Relaxed structures from a DFT study of the step GeH4(g) → GeH3* + H* (at two bonded surface atoms (bare Si and bare Si)) on otherwise H-covered Si(110)

They can include metastable forms, forms that only their symmetry keeps from distorting, and reference structures, such as a clean host or a free molecule. Many lattices were held, and may come from another functional. Learned potentials proposed many of the starting structures, and made any amorphous part.

A slab (1 Ge, 26 H and 60 Si atoms), relaxed in r2SCAN+rVV10 with the first 24 atoms held:
87
Lattice="11.5311 0 0 0 10.8716 0 0 0 22" pbc="T T F"
H 0 0.499 4.75
H 3.844 0.499 4.75
H 7.687 0.499 4.75
H 1.922 3.578 4.75
H 5.766 3.578 4.75
H 9.609 3.578 4.75
H 0 5.934 4.75
H 3.844 5.934 4.75
H 7.687 5.934 4.75
H 1.922 9.014 4.75
H 5.766 9.014 4.75
H 9.609 9.014 4.75
Si 0 1.359 5.967
Si 3.844 1.359 5.967
Si 7.687 1.359 5.967
Si 1.922 2.718 5.967
Si 5.766 2.718 5.967
Si 9.609 2.718 5.967
Si 0 6.795 5.967
Si 3.844 6.795 5.967
Si 7.687 6.795 5.967
Si 1.922 8.154 5.967
Si 5.766 8.154 5.967
Si 9.609 8.154 5.967
Si 0.002 -0.001 7.877
Si 3.844 0.001 7.885
Si 1.924 4.076 7.879
Si 5.764 4.076 7.878
Si 9.609 4.077 7.877
Si 0.001 5.433 7.876
Si 3.844 5.435 7.879
Si 7.687 5.433 7.877
Si 1.923 9.515 7.876
Si 5.764 9.515 7.876
Si 9.61 9.517 7.876
Si 7.686 10.87 7.876
Si 0.002 1.358 9.794
Si 3.844 1.351 9.816
Si 7.684 1.357 9.793
Si 1.926 2.715 9.796
Si 5.762 2.716 9.795
Si 9.608 2.709 9.788
Si 3.843 6.799 9.794
Si 7.69 6.8 9.788
Si 11.53 6.798 9.788
Si 1.922 8.156 9.792
Si 5.766 8.155 9.792
Si 9.61 8.158 9.791
Si 0 0.001 11.714
Si 7.688 0 11.713
Si 1.923 4.086 11.704
Si 5.767 4.091 11.701
Si 9.607 4.066 11.701
Si 3.843 5.448 11.718
Si 7.694 5.433 11.697
Si 11.523 5.426 11.694
Si 1.917 9.508 11.715
Si 5.771 9.507 11.715
Si 9.609 9.513 11.713
Si 3.846 10.858 11.747
Si 0.008 1.373 13.62
Si 3.85 1.375 13.649
Si 7.683 1.374 13.617
Si 1.929 2.718 13.608
Si 5.765 2.725 13.602
Si 9.611 2.708 13.617
Si 3.84 6.816 13.635
Si 7.694 6.786 13.61
Si 11.516 6.778 13.603
Si 1.894 8.127 13.611
Si 5.781 8.133 13.617
Si 9.608 8.136 13.615
H 0.016 0.502 14.835
H 7.678 0.502 14.831
H 1.932 3.582 14.828
H 5.762 3.584 14.825
H 9.61 3.586 14.826
H 3.841 5.937 14.844
H 7.696 5.912 14.823
H 11.517 5.908 14.818
H 1.821 8.994 14.822
H 5.836 9.008 14.826
H 9.614 8.999 14.835
Ge 3.928 0.401 15.834
H 3.684 9.771 15.915
H 5.302 0.693 16.443
H 2.87 1.106 16.69

A slab (1 Ge, 26 H and 60 Si atoms), relaxed in rev-vdW-DF2 with the first 24 atoms held:
87
Lattice="11.5311 0 0 0 10.8716 0 0 0 22" pbc="T T F"
H 0 0.499 4.75
H 3.844 0.499 4.75
H 7.687 0.499 4.75
H 1.922 3.578 4.75
H 5.766 3.578 4.75
H 9.609 3.578 4.75
H 0 5.934 4.75
H 3.844 5.934 4.75
H 7.687 5.934 4.75
H 1.922 9.014 4.75
H 5.766 9.014 4.75
H 9.609 9.014 4.75
Si 0 1.359 5.967
Si 3.844 1.359 5.967
Si 7.687 1.359 5.967
Si 1.922 2.718 5.967
Si 5.766 2.718 5.967
Si 9.609 2.718 5.967
Si 0 6.795 5.967
Si 3.844 6.795 5.967
Si 7.687 6.795 5.967
Si 1.922 8.154 5.967
Si 5.766 8.154 5.967
Si 9.609 8.154 5.967
Si 0.002 0.002 7.89
Si 3.844 0.004 7.9
Si 7.686 0.001 7.889
Si 1.924 4.072 7.892
Si 5.764 4.073 7.891
Si 9.61 4.074 7.89
Si 0.002 5.437 7.89
Si 3.844 5.438 7.892
Si 7.687 5.436 7.889
Si 1.923 9.512 7.89
Si 5.764 9.511 7.89
Si 9.61 9.514 7.889
Si 3.844 1.348 9.844
Si 0.002 1.355 9.82
Si 7.684 1.354 9.817
Si 1.926 2.716 9.821
Si 5.762 2.717 9.82
Si 9.608 2.711 9.812
Si -0.001 6.797 9.813
Si 3.843 6.797 9.819
Si 7.691 6.798 9.813
Si 1.922 8.159 9.818
Si 5.766 8.157 9.818
Si 9.611 8.161 9.816
Si 1.923 4.083 11.74
Si 5.768 4.089 11.735
Si 9.608 4.061 11.738
Si 7.696 5.437 11.733
Si 11.523 5.429 11.73
Si 0 0.006 11.753
Si 7.688 0.004 11.75
Si 3.843 5.452 11.754
Si 1.917 9.504 11.755
Si 5.771 9.503 11.754
Si 9.61 9.51 11.751
Si 3.845 10.862 11.789
Si 0.009 1.371 13.676
Si 3.85 1.375 13.706
Si 7.683 1.371 13.671
Si 1.929 2.727 13.663
Si 5.766 2.733 13.653
Si 9.611 2.714 13.673
Si 3.839 6.809 13.689
Si 7.694 6.78 13.664
Si 11.515 6.771 13.659
Si 1.892 8.128 13.667
Si 5.781 8.135 13.672
Si 9.608 8.14 13.67
H 0.016 0.481 14.894
H 7.678 0.48 14.887
H 1.932 3.611 14.885
H 5.764 3.613 14.879
H 9.608 3.612 14.883
H 3.841 5.91 14.9
H 7.697 5.886 14.878
H 11.515 5.88 14.875
H 1.82 9.013 14.881
H 5.837 9.025 14.884
H 9.613 9.023 14.893
Ge 3.932 0.405 15.911
H 3.679 9.764 15.998
H 5.321 0.698 16.517
H 2.869 1.125 16.771

A slab (1 Ge, 26 H and 60 Si atoms), relaxed in PBEsol with the first 24 atoms held:
87
Lattice="11.5311 0 0 0 10.8716 0 0 0 22" pbc="T T F"
H 0 0.499 4.75
H 3.844 0.499 4.75
H 7.687 0.499 4.75
H 1.922 3.578 4.75
H 5.766 3.578 4.75
H 9.609 3.578 4.75
H 0 5.934 4.75
H 3.844 5.934 4.75
H 7.687 5.934 4.75
H 1.922 9.014 4.75
H 5.766 9.014 4.75
H 9.609 9.014 4.75
Si 0 1.359 5.967
Si 3.844 1.359 5.967
Si 7.687 1.359 5.967
Si 1.922 2.718 5.967
Si 5.766 2.718 5.967
Si 9.609 2.718 5.967
Si 0 6.795 5.967
Si 3.844 6.795 5.967
Si 7.687 6.795 5.967
Si 1.922 8.154 5.967
Si 5.766 8.154 5.967
Si 9.609 8.154 5.967
Si 0.002 0 7.878
Si 3.844 0.002 7.887
Si 1.924 4.075 7.88
Si 5.763 4.075 7.879
Si 9.609 4.077 7.878
Si 0.001 5.434 7.878
Si 3.843 5.435 7.879
Si 7.686 5.434 7.878
Si 1.923 9.515 7.878
Si 5.764 9.514 7.877
Si 9.61 9.517 7.876
Si 7.686 10.87 7.877
Si 0.001 1.358 9.796
Si 3.843 1.351 9.82
Si 7.683 1.357 9.794
Si 1.925 2.715 9.798
Si 5.761 2.716 9.797
Si 9.607 2.71 9.789
Si 3.843 6.799 9.795
Si 7.69 6.801 9.789
Si 11.53 6.799 9.791
Si 1.922 8.156 9.794
Si 5.765 8.155 9.793
Si 9.61 8.159 9.793
Si 0 0.002 11.716
Si 7.687 0.001 11.715
Si 1.922 4.085 11.707
Si 5.767 4.091 11.702
Si 9.607 4.067 11.704
Si 3.843 5.447 11.718
Si 7.694 5.436 11.7
Si 11.523 5.428 11.698
Si 1.917 9.508 11.719
Si 5.77 9.507 11.717
Si 9.609 9.513 11.715
Si 3.846 10.859 11.752
Si 0.007 1.373 13.622
Si 7.681 1.375 13.62
Si 1.929 2.717 13.612
Si 5.764 2.726 13.603
Si 9.61 2.709 13.62
Si 3.84 6.813 13.634
Si 7.693 6.788 13.615
Si 11.517 6.78 13.609
Si 1.897 8.127 13.616
Si 5.778 8.134 13.621
Si 9.608 8.137 13.619
Si 3.85 1.374 13.655
H 0.013 0.493 14.848
H 7.674 0.495 14.845
H 1.93 3.589 14.843
H 5.763 3.596 14.836
H 9.609 3.596 14.84
H 7.696 5.904 14.837
H 11.516 5.899 14.834
H 1.839 9.003 14.841
H 5.82 9.018 14.842
H 9.613 9.011 14.848
H 3.841 5.925 14.853
Ge 3.941 0.398 15.837
H 3.676 9.762 15.902
H 5.334 0.674 16.43
H 2.896 1.116 16.711
